Relaxed crystal structures

CsI (Fm-3m), relaxed in r2SCAN+rVV10:
{"group": "Fm-3m", "cell": {"a": 7.674}, "sites": [["Cs", "4a", 0, 0, 0], ["I", "4b", 0.5, 0.5, 0.5]]}

CsN3 (I4/mcm), relaxed in r2SCAN+rVV10:
{"group": "I4/mcm", "cell": {"a": 6.487, "c": 7.97}, "sites": [["Cs", "4a", 0, 0, 0.25], ["N", "4d", 0, 0.5, 0], ["N", "8h", 0.1284, 0.6284, 0]]}

Cs4ICl3 (P4/mmm), relaxed in r2SCAN+rVV10:
{"group": "P4/mmm", "cell": {"a": 4.191, "c": 16.885}, "sites": [["I", "1a", 0, 0, 0], ["Cs", "2h", 0.5, 0.5, 0.1433], ["Cl", "2g", 0, 0, 0.2613], ["Cs", "2h", 0.5, 0.5, 0.3806], ["Cl", "1b", 0, 0, 0.5]]}

Cs2Se3 (Cmc21), relaxed in r2SCAN+rVV10:
{"group": "Cmc2_1", "cell": {"a": 7.908, "b": 11.496, "c": 8.147}, "sites": [["Cs", "4a", 0, 0.4241, 0.13], ["Cs", "4a", 0, 0.0949, 0.3513], ["Se", "4a", 0, 0.2124, 0.8077], ["Se", "8b", 0.2375, 0.1672, -0.0238]]}

Cs2Tl2SI2 (I4/mmm), relaxed in r2SCAN+rVV10:
{"group": "I4/mmm", "cell": {"a": 5.861, "c": 19.346}, "sites": [["S", "2a", 0, 0, 0], ["Tl", "4c", 0, 0.5, 0], ["Cs", "4e", 0, 0, 0.1677], ["I", "4e", 0, 0, 0.3688]]}

CsSrTeCl (P4/nmm), relaxed in r2SCAN+rVV10:
{"group": "P4/nmm", "origin": 1, "cell": {"a": 4.749, "c": 13.584}, "sites": [["Te", "2c", 0, 0.5, 0.1211], ["Cs", "2c", 0, 0.5, 0.3872], ["Cl", "2c", 0, 0.5, 0.6505], ["Sr", "2c", 0, 0.5, 0.877]]}

CsSrTeCl (P4/nmm), relaxed in r2SCAN:
{"group": "P4/nmm", "origin": 1, "cell": {"a": 4.788, "c": 13.732}, "sites": [["Te", "2c", 0, 0.5, 0.1199], ["Cs", "2c", 0, 0.5, 0.3847], ["Cl", "2c", 0, 0.5, 0.6509], ["Sr", "2c", 0, 0.5, 0.8777]]}

CsSrTeCl (P4/mmm), relaxed in r2SCAN+rVV10:
{"group": "P4/mmm", "cell": {"a": 4.762, "c": 20.595}, "sites": [["Sr", "1a", 0, 0, 0], ["Te", "1c", 0.5, 0.5, 0], ["Te", "2g", 0, 0, 0.1602], ["Sr", "2h", 0.5, 0.5, 0.1622], ["Cs", "2g", 0, 0, 0.3341], ["Cl", "2h", 0.5, 0.5, 0.3157], ["Cl", "1b", 0, 0, 0.5], ["Cs", "1d", 0.5, 0.5, 0.5]]}
